Relaxed point defects in Cd4Se3S (Pmn21)

Each is one defect in a periodic cell, named by the atoms that it adds and removes. Nearby atoms may have rearranged, and its site needn't be the most stable one. Unless it was free, the lattice is the bulk crystal's, which may come from another functional.

One interstitial N atom (Cd48NS12Se36, atomic moments summing to 0.7 μB), loosely relaxed in r2SCAN:
97
Lattice="8.5893 7.4396 -6.9993 -8.5893 7.4396 -6.9993 0 14.8792 6.9993" pbc="T T T"
Cd 0.006 13.631 -10.63
Cd -0.06 21.004 -10.224
Se -2.14 12.412 -9.663
Se 2.147 12.398 -9.667
Se 0.014 16.108 -9.661
Se 0.013 23.55 -9.631
Cd 4.236 8.613 -7.123
Cd -4.316 8.712 -7.089
Cd -6.221 12.558 -7.064
Cd -4.258 16.183 -7.092
Cd 4.293 16.182 -7.126
Cd -0.01 8.544 -6.972
Cd -2.026 12.401 -7.016
Cd 2 12.389 -7.022
Cd 6.1 12.361 -6.995
Cd 0.028 16.038 -7.004
Cd 0.004 23.494 -6.966
Cd -2.121 19.862 -6.88
Cd 2.12 19.869 -6.927
Se -2.133 9.897 -6.17
Se 2.123 9.889 -6.166
Se -6.427 10.024 -6.193
S 0.008 28.559 -6.179
Se 6.353 9.84 -6.143
S -0.004 13.646 -6.13
Se -4.102 13.735 -6.09
Se 4.081 13.735 -6.11
Se -2.098 17.348 -6.103
Se 2.149 17.359 -6.115
S 0.006 21.078 -6.149
Se -2.135 24.805 -6.136
Se 2.156 24.791 -6.133
Cd 0.017 6.183 -3.557
Cd -0.007 13.599 -3.581
Cd 0 21.059 -3.597
Cd -4.306 6.298 -3.503
Cd 4.311 6.289 -3.536
Cd -6.401 9.931 -3.543
Cd -2.234 9.906 -3.525
Cd 2.223 9.901 -3.517
Cd 6.379 9.866 -3.49
Cd 4.256 13.733 -3.459
Cd -6.363 17.324 -3.494
Cd -2.186 17.318 -3.453
Cd 2.195 17.327 -3.463
Cd 6.393 17.3 -3.525
Cd 4.301 21.146 -3.481
Cd -4.304 21.156 -3.453
Cd -2.197 24.765 -3.477
Cd 2.189 24.756 -3.481
Cd -4.262 13.744 -3.444
Se 2.189 4.944 -2.703
S -4.317 8.705 -2.671
Se -0.009 8.694 -2.741
Se 6.443 19.812 -2.668
S 4.29 23.559 -2.668
Se -2.173 4.988 -2.613
S 4.281 8.673 -2.642
Se -6.381 12.406 -2.583
Se -2.145 12.389 -2.609
Se 2.134 12.391 -2.617
S -4.283 16.143 -2.61
Se 0.008 16.076 -2.632
S 4.302 16.14 -2.642
Se -6.443 19.835 -2.631
Se -2.149 19.84 -2.64
Se 2.149 19.843 -2.643
Se -0.003 23.525 -2.633
S -4.287 23.565 -2.643
Se 6.315 12.346 -2.531
Cd 0.108 8.507 -0.104
Cd -4.28 16.118 -0.06
Cd 4.311 16.146 -0.094
Cd 0.002 1.25 0.015
Cd -2.061 12.332 0.042
Cd 2.098 12.426 0.037
Cd -0.023 16.002 0.019
Cd 2.056 19.819 0.014
Cd -6.502 19.87 0.026
Cd -2.104 19.858 0.012
Cd 6.532 19.872 -0.014
N 0.66 6.45 0.441
Se -2.056 9.788 0.823
Se 2.129 17.311 0.842
Se 4.28 21.03 0.814
Se -4.295 21.108 0.845
Se 2.164 9.919 0.859
Se -4.245 13.633 0.865
S -0.007 13.605 0.865
Se 4.276 13.686 0.891
Se -2.139 17.351 0.873
S -0.013 21.031 0.878
S -0.364 5.483 1.288
Cd 0.001 13.625 3.414
Cd 2.208 17.299 3.497
Cd -2.209 17.353 3.535
Se -0.007 16.104 4.352

One interstitial N atom (Cd48NS12Se36, charge +2, atomic moments summing to 0.6 μB), relaxed in r2SCAN:
97
Lattice="8.5893 7.4396 -6.9993 -8.5893 7.4396 -6.9993 0 14.8792 6.9993" pbc="T T T"
Cd -0.02 13.588 -10.603
Se -2.167 12.404 -9.623
Se 2.144 12.413 -9.633
Se 0.001 16.069 -9.644
Cd 0.082 21.098 -9.629
Se 0.015 23.654 -9.579
Cd 5.736 12.169 -7.302
Cd 4.252 8.649 -7.098
Cd -4.299 8.707 -7.1
Cd -6.239 12.386 -7.068
Cd -4.247 16.154 -7.116
Cd 4.28 16.178 -7.148
Cd -0.002 8.563 -7.028
Cd -2.103 12.398 -6.977
Cd 1.934 12.416 -6.995
Cd 0.016 16.027 -6.988
Cd -2.12 19.846 -6.886
Cd 2.194 19.829 -6.879
Cd 0.02 23.564 -6.893
Se -2.132 9.889 -6.154
Se 2.128 9.907 -6.158
S 0.032 21.076 -6.238
Se -6.461 9.941 -6.141
Se 6.472 9.931 -6.138
S -0.074 13.646 -6.108
Se -4.236 13.707 -6.088
Se 4.09 13.724 -6.109
Se -2.113 17.338 -6.124
Se 2.145 17.321 -6.11
Se -2.158 24.806 -6.108
Se 2.199 24.808 -6.116
S -0.002 28.525 -6.148
Cd 0.009 21.062 -3.658
Cd 0.007 6.181 -3.63
Cd -4.356 6.304 -3.575
Cd 0.001 13.602 -3.561
Cd 4.303 6.281 -3.493
Cd -6.409 9.852 -3.492
Cd -2.211 9.883 -3.511
Cd 2.199 9.873 -3.508
Cd 6.405 9.855 -3.45
Cd -2.169 17.327 -3.461
Cd 2.191 17.328 -3.454
Cd 6.346 17.332 -3.475
Cd -4.287 21.165 -3.471
Cd 4.308 21.167 -3.457
Cd -2.207 24.771 -3.457
Cd 2.202 24.78 -3.468
Cd -4.223 13.738 -3.43
Cd 4.226 13.743 -3.441
Cd -6.318 17.336 -3.448
Se -2.202 4.952 -2.767
Se 2.143 4.96 -2.667
Se -0.004 8.628 -2.655
S -4.301 8.683 -2.678
S 4.296 8.688 -2.656
Se -2.131 19.852 -2.677
Se 2.149 19.855 -2.667
Se 0.004 23.525 -2.675
Se -6.314 12.341 -2.565
Se -2.131 12.362 -2.603
Se 2.141 12.362 -2.611
Se 6.391 12.401 -2.627
S -4.256 16.128 -2.619
Se 0.011 16.075 -2.636
S 4.286 16.129 -2.622
Se -6.424 19.847 -2.641
Se 6.445 19.835 -2.638
S -4.299 23.572 -2.642
S 4.298 23.58 -2.633
Cd -4.266 16.115 -0.073
Cd 4.297 16.137 -0.071
Cd 0.036 1.141 -0.049
Cd 0.074 8.617 -0.038
Cd 2.086 12.377 0.046
Cd 0.02 15.999 0.016
Cd -6.511 19.864 0.008
Cd -2.094 19.864 -0.021
Cd 2.086 19.857 -0.015
Cd 6.513 19.859 0.01
Cd -2.051 12.344 0.051
N 0.352 6.222 0.643
Se -2.113 17.351 0.817
Se 2.141 17.354 0.849
Se -4.301 21.104 0.798
S -0.003 21.051 0.838
Se -2.103 9.792 0.87
Se 2.178 9.851 0.896
Se -4.218 13.647 0.888
S 0.011 13.595 0.862
Se 4.277 13.655 0.863
Se 4.301 21.087 0.854
S -0.603 5.339 1.422
Cd 0.01 13.601 3.407
Cd -2.211 17.283 3.447
Cd 2.209 17.305 3.493
Se -0.004 16.094 4.321

One interstitial P atom (Cd24PS6Se18, charge -3), relaxed in r2SCAN:
49
Lattice="0 7.4396 -6.9993 8.5893 0 -6.9993 -8.5893 -7.4396 -6.9993" pbc="T T T"
Cd 0.047 -1.318 -17.571
Cd 2.187 2.401 -17.371
Se -2.211 -2.468 -16.7
Se -0.022 1.133 -16.605
Cd 6.489 5.043 -14.164
Cd -2.405 -2.608 -14.038
Cd 4.298 0.875 -14.031
Cd -4.443 1.201 -14.023
Cd 0.002 -6.204 -13.935
Cd 0.215 0.814 -13.904
Cd 2.343 -2.176 -13.74
S -0.263 -1.684 -13.295
Se 1.104 3.342 -13.286
Se -2.161 2.012 -13.167
Se 6.22 2.591 -13.17
Se -2.234 -5.077 -13.08
Se -4.45 -1.288 -13.033
P 2.382 0.24 -12.573
Cd 4.169 -1.002 -10.987
Cd 2.058 2.273 -10.949
Cd 0.136 -1.235 -10.831
Cd -2.242 2.474 -10.576
Cd 6.344 2.439 -10.51
Cd 4.194 6.267 -10.479
Cd -2.213 -5.015 -10.413
Cd -6.423 -4.931 -10.44
Cd -4.153 -1.253 -10.327
Se 2.26 -2.459 -9.743
Se -0.087 1.219 -9.657
S 4.256 1.311 -9.671
Se 2.122 4.835 -9.7
S -4.365 -6.208 -9.609
Se -1.928 -2.531 -9.636
S -4.283 1.207 -9.591
Se -6.399 -2.454 -9.502
Cd 2.201 -1.955 -7.159
Cd 4.211 1.322 -7.182
Cd 2.014 5.005 -7.064
Cd -0.159 1.485 -7.046
Cd -1.248 -2.918 -6.949
Se -3.526 -1.728 -6.427
S -0.041 6.207 -6.151
Se -6.482 -4.884 -6.062
Se 4.419 -1.095 -6.122
S 0.149 -0.789 -6.13
Se 2.109 2.55 -6.102
Cd 0.032 -1.269 -3.657
Se -2.22 -2.397 -2.783
Se -0.026 1.236 -2.606

One interstitial P atom (Cd24PS6Se18, charge -1), relaxed in r2SCAN:
49
Lattice="0 7.4396 -6.9993 8.5893 0 -6.9993 -8.5893 -7.4396 -6.9993" pbc="T T T"
S -0.065 -1.105 -19.826
Cd 2.214 2.393 -17.504
Cd -0.111 -1.362 -17.032
Se -0.03 1.277 -16.635
S -0.373 -2.203 -14.476
Cd -2.777 -2.679 -14.338
Cd -4.28 1.312 -14.08
Cd 4.319 1.296 -14.109
Cd 0.086 1.314 -13.971
Cd -0.035 -6.198 -13.908
Cd 2.572 -2.381 -13.944
Cd 6.565 5.083 -13.803
Se -2.29 -5.031 -13.14
Se -4.446 -1.149 -13.12
P 0.647 -0.954 -13.127
Se -2.127 2.504 -13.097
Se 2.262 2.591 -13.089
Cd 0.037 -1.331 -10.756
Cd 6.326 2.273 -10.591
Cd 4.03 6.348 -10.567
Cd -2.242 -5.008 -10.513
Cd -4.157 -1.154 -10.486
Cd 2.161 2.495 -10.452
Cd -6.403 -4.945 -10.443
Cd 4.303 -1.236 -10.435
Cd -2.145 2.485 -10.426
Se 6.071 4.816 -10.012
Se -2.049 -2.499 -9.654
Se 0.014 1.155 -9.654
S 4.215 1.196 -9.669
S -4.258 1.255 -9.653
S -4.326 -6.187 -9.623
Se -6.246 -2.455 -9.638
Se 2.163 -2.535 -9.644
Se -2.137 4.973 -9.499
Se 2.033 4.976 -9.502
Cd 4.172 1.278 -7.137
Cd -1.868 -2.472 -7.017
Cd 2.159 -2.417 -7.029
Cd 0.03 1.156 -7.022
Cd 1.869 5.097 -6.826
Se 4.274 -1.152 -6.189
Se -2.089 2.492 -6.219
Se -6.411 -4.913 -6.143
S 0.128 -1.215 -6.09
Se -3.886 -1.106 -6.058
Se 2.091 2.538 -6.105
Cd -0.052 -1.228 -3.548
Se -0.023 1.253 -2.59

One interstitial P atom (Cd24PS6Se18, charge +1), relaxed in r2SCAN:
49
Lattice="0 7.4396 -6.9993 8.5893 0 -6.9993 -8.5893 -7.4396 -6.9993" pbc="T T T"
Cd 2.162 2.308 -17.627
Cd 0.043 -1.253 -17.528
Se -2.163 -2.44 -16.682
Se -0.046 1.255 -16.672
Cd -4.389 1.184 -14.156
Cd 4.223 1.281 -14.153
Cd -0.222 -6.503 -14.062
Cd -0.125 1.142 -14.053
Cd -2.218 -2.509 -14.04
Cd 1.83 -2.618 -13.934
Cd 6.607 4.825 -13.88
S -0.17 -1.25 -13.223
Se 2.062 2.401 -13.196
Se -2.242 2.455 -13.215
Se -2.159 -4.982 -13.111
Se -4.34 -1.257 -13.121
P 3.627 -2.716 -12.151
Cd -0.039 -1.207 -10.706
Cd -2.322 2.454 -10.579
Cd 4.309 6.289 -10.585
Cd -2.257 -4.961 -10.468
Cd -4.29 -1.208 -10.475
Cd 2.112 2.464 -10.524
Cd 6.359 2.496 -10.486
Cd -6.466 -4.98 -10.412
Se 2.34 -2.369 -10.133
Cd 4.738 -0.924 -9.878
S -4.343 -6.202 -9.701
S -4.35 1.22 -9.666
Se -0.08 1.235 -9.715
Se 2.192 4.976 -9.692
Se -2.114 -2.45 -9.616
Se -6.425 -2.475 -9.538
S 4.229 1.452 -9.508
Se -1.93 4.86 -9.531
Cd 0.001 1.135 -7.074
Cd -1.95 -2.485 -6.985
Cd 4.208 1.385 -6.955
Cd 2.087 4.969 -7.032
Cd 2.262 -2.532 -6.885
Se -6.654 -5.274 -6.25
S 0.175 -1.29 -6.271
Se 4.405 -1.212 -6.276
Se -2.167 2.343 -6.131
Se 2.026 2.492 -6.075
S 0.017 6.081 -6.069
Se -3.677 -0.865 -5.662
Cd 0.076 -1.263 -3.708
Se -0.09 1.169 -2.693

One interstitial P atom (Cd24PS6Se18, charge +3), relaxed in r2SCAN:
49
Lattice="0 7.4396 -6.9993 8.5893 0 -6.9993 -8.5893 -7.4396 -6.9993" pbc="T T T"
Cd -0.023 -1.234 -17.7
Cd 2.644 2.61 -17.204
Se 0.018 1.452 -17.053
Se -2.145 -2.364 -16.633
Cd 0.012 -6.614 -14.279
Cd -4.089 0.973 -14.085
Cd 6.48 4.9 -14.077
Cd -2.112 -2.435 -14.012
Cd 2.082 -2.392 -14.015
Cd 4.374 1.169 -14.038
Cd -0.013 1.236 -13.545
S -0.029 -1.234 -13.193
Se 2.214 2.473 -13.227
Se -4.361 -1.379 -13.111
Se -2.238 2.508 -13.143
Se -1.872 -4.977 -12.981
Se 1.895 -4.954 -12.995
P 0.007 -4.413 -11.741
Cd 0.01 -1.305 -10.628
Cd 2.232 2.45 -10.555
Cd -6.499 -4.886 -10.494
Cd -4.337 -1.193 -10.478
Cd 4.371 -1.096 -10.523
Cd -2.081 2.47 -10.45
Cd 6.375 2.591 -10.524
Cd 4.254 6.259 -10.497
Cd -2.595 -4.927 -10.223
Se 0.075 1.177 -9.689
S 4.341 1.309 -9.693
Se -2.138 4.981 -9.696
Se 2.122 4.953 -9.729
Se -6.511 -2.4 -9.638
Se -2.177 -2.447 -9.643
Se 2.215 -2.361 -9.617
S -4.1 1.162 -9.593
S -4.535 -6.241 -9.537
Cd 3.973 0.999 -7.266
Cd 2.061 4.89 -7.125
Cd -2.076 -2.401 -7.004
Cd 2.106 -2.429 -6.958
Cd 0.016 1.164 -7.022
S 0.011 -1.248 -6.209
S -0.002 6.055 -6.205
Se -4.305 -1.292 -6.147
Se 4.354 -1.272 -6.128
Se -2.111 2.448 -6.15
Se 2.177 2.458 -6.129
Cd -0.005 -1.274 -3.686
Se -0.066 1.234 -2.79

One interstitial P atom (Cd24PS6Se18, charge -2, atomic moments summing to 0.6 μB), relaxed in r2SCAN:
49
Lattice="0 7.4396 -6.9993 8.5893 0 -6.9993 -8.5893 -7.4396 -6.9993" pbc="T T T"
Cd 0.482 -1.147 -17.934
Cd 2.278 2.111 -17.67
Se -1.719 -2.444 -16.914
Se -0.015 1.209 -16.629
Se -3.871 -1.504 -14.329
Cd -1.568 -2.634 -14.229
Cd 0.073 -6.314 -14.006
Cd -4.466 1.187 -13.961
Cd -0.091 1.269 -13.998
Cd 4.235 1.392 -13.984
Cd 6.182 5.042 -13.986
Cd 2.083 -2.169 -13.871
Se 1.99 -4.659 -13.198
Se -2.082 -4.996 -13.142
Se -2.263 2.498 -13.112
Se 2.054 2.546 -13.073
S 0.004 -1.069 -13.002
P -5.701 -0.421 -12.294
Cd -6.396 -4.964 -10.451
Cd -2.199 -4.992 -10.483
Cd 0.089 -1.268 -10.459
Cd -4.247 -1.203 -10.47
Cd -2.223 2.467 -10.452
Cd 6.413 2.492 -10.458
Cd 4.185 -1.123 -10.406
Cd 2.194 2.508 -10.415
Cd 4.459 6.239 -10.092
Se -2.249 4.989 -9.653
Se 2.063 4.998 -9.659
S -4.304 -6.084 -9.611
Se 2.168 -2.621 -9.613
Se -2.123 -2.461 -9.633
Se -0.003 1.243 -9.604
S 4.295 1.303 -9.583
S -4.224 1.283 -9.474
Se -6.389 -2.534 -9.44
Cd -2.172 -2.436 -6.976
Cd 2.062 -2.377 -6.972
Cd 4.281 1.295 -7.009
Cd -0.022 1.232 -6.946
Cd 2.102 5.114 -6.908
S -0.273 6.151 -6.387
S -0.078 -1.209 -6.176
Se -4.258 -1.085 -6.051
Se -2.168 2.532 -6.116
Se 2.119 2.548 -6.118
Se 4.142 -1.135 -5.914
Cd -0.066 -1.285 -3.615
Se -0.006 1.19 -2.68

One interstitial P atom (Cd24PS6Se18, charge +2, atomic moments summing to 0.5 μB), loosely relaxed in r2SCAN:
49
Lattice="0 7.4396 -6.9993 8.5893 0 -6.9993 -8.5893 -7.4396 -6.9993" pbc="T T T"
Cd 0.058 -1.238 -17.572
Cd 2.141 2.267 -17.644
Se -2.126 -2.422 -16.685
Se -0.052 1.254 -16.674
Cd 1.616 -2.836 -14.166
Cd -4.388 1.196 -14.172
Cd 4.223 1.425 -14.213
Cd -0.289 -6.515 -14.069
Cd -0.146 1.151 -14.064
Cd -2.224 -2.484 -14.048
Cd 6.607 4.799 -13.856
Cd 2.221 4.898 -13.405
S -0.112 -1.262 -13.264
Se -2.256 2.464 -13.192
Se -2.171 -4.953 -13.112
Se -4.335 -1.235 -13.133
Se 2.048 2.34 -13.124
P 3.585 -2.625 -12.298
Cd -0.019 -1.218 -10.757
Cd -2.242 2.401 -10.56
Cd 4.364 6.326 -10.569
Cd -6.455 -5 -10.465
Cd -2.25 -4.949 -10.481
Cd -4.207 -1.189 -10.494
Cd 6.349 2.518 -10.472
Cd 2.126 2.427 -10.443
Se 2.461 -2.391 -10.315
Cd 4.74 -0.914 -9.758
S -4.335 -6.174 -9.706
Se -6.378 -2.472 -9.655
S -4.34 1.237 -9.699
Se -0.051 1.17 -9.674
Se 2.211 4.983 -9.743
Se -2.053 -2.448 -9.622
S 4.255 1.461 -9.465
Se -1.957 4.825 -9.514
Cd 2.102 4.989 -7.074
Cd -1.93 -2.492 -7.002
Cd 0 1.117 -7.036
Cd 4.193 1.4 -6.91
Se -6.687 -5.3 -6.27
Se 4.415 -1.206 -6.279
S 0.109 -1.272 -6.159
Se -2.179 2.319 -6.113
Se 2.004 2.518 -6.108
S 0.018 6.077 -6.107
Se -3.735 -0.858 -5.666
Cd 0.027 -1.234 -3.594
Se -0.095 1.216 -2.682

One interstitial Zn atom (Cd48S12Se36Zn, charge +2), relaxed in r2SCAN:
97
Lattice="8.5893 7.4396 -6.9993 -8.5893 7.4396 -6.9993 0 14.8792 6.9993" pbc="T T T"
Cd -0.013 13.607 -10.635
Cd -0.031 21.065 -10.642
Se -2.164 12.426 -9.669
Se 2.149 12.423 -9.679
Se 0.001 16.111 -9.705
Se 0.023 23.527 -9.677
Cd 4.288 15.883 -7.247
Cd -4.306 8.708 -7.132
Cd 4.291 8.715 -7.113
Cd -0.184 15.934 -7.113
Cd -4.306 16.148 -7.128
Cd 1.861 20.006 -7.147
Cd -0.014 8.589 -7.019
Cd -6.503 12.435 -7.025
Cd -2.112 12.421 -7.024
Cd 2.069 12.38 -7.039
Cd 6.509 12.391 -7.039
Cd -2.144 19.885 -7.031
Cd -0.046 23.525 -7.02
Se -6.457 9.929 -6.183
Se -2.15 9.919 -6.182
Se 2.125 9.898 -6.166
Se 6.453 9.906 -6.168
S 0.008 13.621 -6.179
Se -4.303 13.68 -6.185
Se -2.143 17.379 -6.161
Se 2.213 17.42 -6.158
Se -2.163 24.824 -6.165
S 0.001 28.51 -6.178
Se 4.286 13.563 -6.125
S -0.094 21.128 -6.135
Se 2.115 24.779 -6.148
Zn 4.282 18.622 -5.957
Cd 0.002 6.177 -3.633
Cd -4.3 6.261 -3.563
Cd -6.394 9.89 -3.552
Cd 0.018 13.622 -3.637
Cd -4.302 13.754 -3.552
Cd -0.026 21.084 -3.577
Cd 4.289 6.298 -3.524
Cd -2.209 9.893 -3.55
Cd 2.214 9.901 -3.522
Cd 6.364 9.901 -3.525
Cd 4.29 13.73 -3.47
Cd -6.39 17.362 -3.506
Cd -2.206 17.358 -3.508
Cd -4.297 21.189 -3.506
Cd -2.214 24.79 -3.505
Cd 2.185 24.782 -3.483
Cd 2.162 17.33 -3.408
Cd 6.421 17.329 -3.398
Cd 4.293 21.196 -3.391
Se -2.158 4.987 -2.68
Se 2.151 4.99 -2.67
S -4.301 8.688 -2.728
Se -0.015 8.678 -2.7
S 4.289 8.702 -2.667
Se -6.438 12.416 -2.73
Se -2.166 12.417 -2.725
Se 2.147 12.408 -2.671
Se 6.433 12.407 -2.673
S -4.3 16.137 -2.685
Se -0.028 16.086 -2.682
S 4.29 16.146 -2.677
Se -6.426 19.855 -2.661
Se -2.17 19.851 -2.662
Se 2.138 19.859 -2.667
Se 6.447 19.86 -2.666
S -4.3 23.588 -2.677
Se -0.016 23.558 -2.669
S 4.292 23.603 -2.672
Cd -4.303 16.337 -0.181
Cd 0.145 8.529 -0.102
Cd -1.884 12.574 -0.141
Cd 4.287 16.16 -0.113
Cd 0 1.153 -0.02
Cd 2.13 12.454 -0.03
Cd 0.032 16.09 -0.026
Cd -6.504 19.875 -0.01
Cd -2.099 19.874 -0.01
Cd 2.091 19.893 0.006
Cd 6.487 19.893 0.008
S -0.027 6.202 0.817
Se 2.127 9.948 0.84
Se -2.229 9.984 0.848
Se 4.29 13.689 0.836
Se -2.131 17.339 0.849
Se 2.15 17.385 0.834
Se -4.302 21.106 0.799
S -0.014 21.068 0.822
Se 4.289 21.123 0.821
Se -4.304 13.581 0.86
S 0.077 13.694 0.862
Cd 0.021 13.649 3.421
Cd -2.191 17.347 3.514
Cd 2.206 17.354 3.494
Se 0.007 16.121 4.33

One interstitial Zn atom (Cd48S12Se36Zn), relaxed in r2SCAN:
97
Lattice="8.5893 7.4396 -6.9993 -8.5893 7.4396 -6.9993 0 14.8792 6.9993" pbc="T T T"
Cd 0.001 13.596 -10.605
Cd -0.005 21.065 -10.606
Se -2.161 12.401 -9.652
Se 2.16 12.402 -9.652
Se -0.021 16.08 -9.712
Se -0.025 23.547 -9.671
Cd -4.298 8.68 -7.108
Cd 4.291 8.69 -7.107
Cd -0.098 15.959 -7.07
Cd -4.296 16.131 -7.106
Cd 4.303 16.127 -7.11
Cd -0.001 8.58 -7
Cd -6.485 12.394 -6.997
Cd -2.108 12.395 -6.998
Cd 2.093 12.417 -6.999
Cd 6.495 12.414 -6.999
Cd -2.099 19.853 -7
Cd 2.069 19.85 -7.023
Cd -0.009 23.465 -7.013
Se -2.147 9.888 -6.152
Se 2.14 9.903 -6.164
Se 6.443 9.902 -6.165
S -0.016 13.585 -6.161
Se -4.297 13.652 -6.165
Se 4.295 13.655 -6.153
Se -2.153 17.343 -6.155
Se 2.043 17.283 -6.227
S -0.003 21.057 -6.16
Se 2.122 24.788 -6.151
Se -6.447 9.886 -6.15
Se -2.143 24.778 -6.143
S 0.019 28.5 -6.146
Zn 4.315 18.65 -4.936
Cd -0.002 6.158 -3.605
Cd 0.009 13.632 -3.61
Cd -0.04 21.078 -3.606
Cd -4.293 6.282 -3.503
Cd 4.292 6.283 -3.493
Cd -6.392 9.88 -3.494
Cd -2.189 9.881 -3.498
Cd 2.212 9.882 -3.511
Cd 6.377 9.882 -3.513
Cd -4.292 13.73 -3.511
Cd 4.295 13.672 -3.493
Cd -6.399 17.327 -3.498
Cd -2.183 17.325 -3.5
Cd 6.337 17.341 -3.455
Cd 2.262 17.356 -3.5
Cd -4.301 21.153 -3.494
Cd -2.21 24.766 -3.49
Cd 2.196 24.768 -3.495
Cd 4.283 21.153 -3.434
Se -2.159 4.958 -2.653
Se 2.157 4.959 -2.651
Se 0.021 8.64 -2.703
S -4.29 8.692 -2.663
S 4.294 8.688 -2.655
Se -6.43 12.409 -2.668
Se -2.152 12.408 -2.666
Se 2.141 12.384 -2.654
Se 6.449 12.383 -2.655
S -4.292 16.138 -2.692
Se 0.035 16.112 -2.681
Se -6.435 19.837 -2.653
Se -2.169 19.836 -2.653
Se -0.008 23.548 -2.655
S -4.299 23.56 -2.657
S 4.292 23.569 -2.663
S 4.291 16.037 -2.591
Se 2.086 19.887 -2.598
Se 6.489 19.885 -2.595
Cd 0.094 8.522 -0.06
Cd 4.288 16.109 -0.062
Cd -4.294 16.211 -0.148
Cd -0.003 1.139 0
Cd -2.063 12.406 -0.028
Cd 2.095 12.415 0.001
Cd 0.009 16.026 -0.027
Cd -6.497 19.858 0
Cd -2.099 19.858 0.001
Cd 2.073 19.862 0.049
Cd 6.504 19.865 0.058
S 0.013 6.144 0.842
Se -2.043 9.85 0.799
Se 2.154 9.905 0.846
S 0 13.622 0.838
Se -4.292 13.717 0.81
Se -2.12 17.348 0.846
Se -4.298 21.087 0.843
Se 4.293 13.631 0.861
Se 2.135 17.34 0.858
S -0.026 21.062 0.854
Se 4.286 21.097 0.853
Cd 0.024 13.634 3.394
Cd -2.198 17.325 3.503
Cd 2.203 17.325 3.508
Se 0.004 16.103 4.346

One interstitial Zn atom (Cd48S12Se36Zn, charge +1, atomic moments summing to 0.6 μB), relaxed in r2SCAN:
97
Lattice="8.5893 7.4396 -6.9993 -8.5893 7.4396 -6.9993 0 14.8792 6.9993" pbc="T T T"
Cd 0 13.616 -10.609
Cd -0.024 21.06 -10.625
Se -2.157 12.419 -9.66
Se 2.155 12.412 -9.658
Se -0.001 16.099 -9.672
Se 0.009 23.529 -9.658
Cd 4.295 16.016 -7.198
Cd -4.298 8.7 -7.116
Cd 4.291 8.71 -7.091
Cd -4.3 16.147 -7.11
Cd 1.982 19.926 -7.099
Cd -0.007 8.585 -7.003
Cd -6.501 12.431 -7.009
Cd -2.095 12.429 -7.01
Cd 2.083 12.404 -7.01
Cd 6.5 12.403 -7.01
Cd -0.058 16.003 -7.039
Cd -2.118 19.864 -7
Cd -0.019 23.492 -6.998
Se -6.451 9.917 -6.174
Se -2.144 9.916 -6.175
Se 2.129 9.906 -6.153
Se 6.454 9.905 -6.154
S 0.005 13.625 -6.17
Se -4.298 13.668 -6.181
Se -2.139 17.353 -6.152
Se 2.167 17.374 -6.166
S 0.014 28.504 -6.155
Se 4.292 13.622 -6.142
S -0.036 21.084 -6.148
Se -2.149 24.802 -6.147
Se 2.137 24.776 -6.148
Zn 4.29 18.605 -5.207
Cd -0.003 6.178 -3.609
Cd 0.021 13.622 -3.626
Cd -0.031 21.077 -3.592
Cd -4.296 6.266 -3.531
Cd 4.293 6.295 -3.5
Cd -6.398 9.882 -3.531
Cd -2.192 9.883 -3.532
Cd 2.205 9.888 -3.501
Cd 6.38 9.888 -3.503
Cd -4.296 13.744 -3.539
Cd 4.293 13.697 -3.483
Cd -6.385 17.34 -3.497
Cd -2.206 17.34 -3.498
Cd -4.297 21.17 -3.487
Cd -2.208 24.782 -3.49
Cd 2.189 24.778 -3.488
Cd 2.193 17.332 -3.408
Cd 6.396 17.328 -3.397
Cd 4.292 21.194 -3.395
Se -2.158 4.971 -2.658
Se 2.153 4.98 -2.66
S -4.295 8.689 -2.71
Se -0.003 8.661 -2.669
S 4.293 8.698 -2.656
Se -6.435 12.41 -2.712
Se -2.156 12.41 -2.711
Se 2.147 12.396 -2.652
Se 6.438 12.395 -2.652
S -4.296 16.129 -2.663
Se -0.009 16.091 -2.662
Se -0.009 23.548 -2.657
S -4.297 23.577 -2.664
S 4.292 16.095 -2.628
Se -6.429 19.842 -2.647
Se -2.165 19.841 -2.647
Se 2.125 19.871 -2.627
Se 6.46 19.87 -2.628
S 4.294 23.599 -2.649
Cd -1.986 12.486 -0.099
Cd 4.291 16.133 -0.073
Cd -4.298 16.191 -0.127
Cd 0.002 1.145 -0.003
Cd 0.048 8.566 -0.035
Cd 2.111 12.426 -0.001
Cd 0.015 16.054 -0.002
Cd -6.494 19.856 0.006
Cd -2.101 19.856 0.007
Cd 2.084 19.881 0.039
Cd 6.498 19.881 0.04
S -0.012 6.187 0.83
Se -2.174 9.937 0.841
Se 2.131 9.915 0.848
Se -4.298 21.101 0.823
S -0.02 21.065 0.845
Se 4.291 21.113 0.844
Se -4.297 13.608 0.855
S 0.031 13.647 0.851
Se 4.292 13.659 0.859
Se -2.141 17.336 0.851
Se 2.142 17.363 0.853
Cd 0.026 13.636 3.407
Cd -2.19 17.338 3.51
Cd 2.204 17.343 3.511
Se 0.006 16.107 4.343
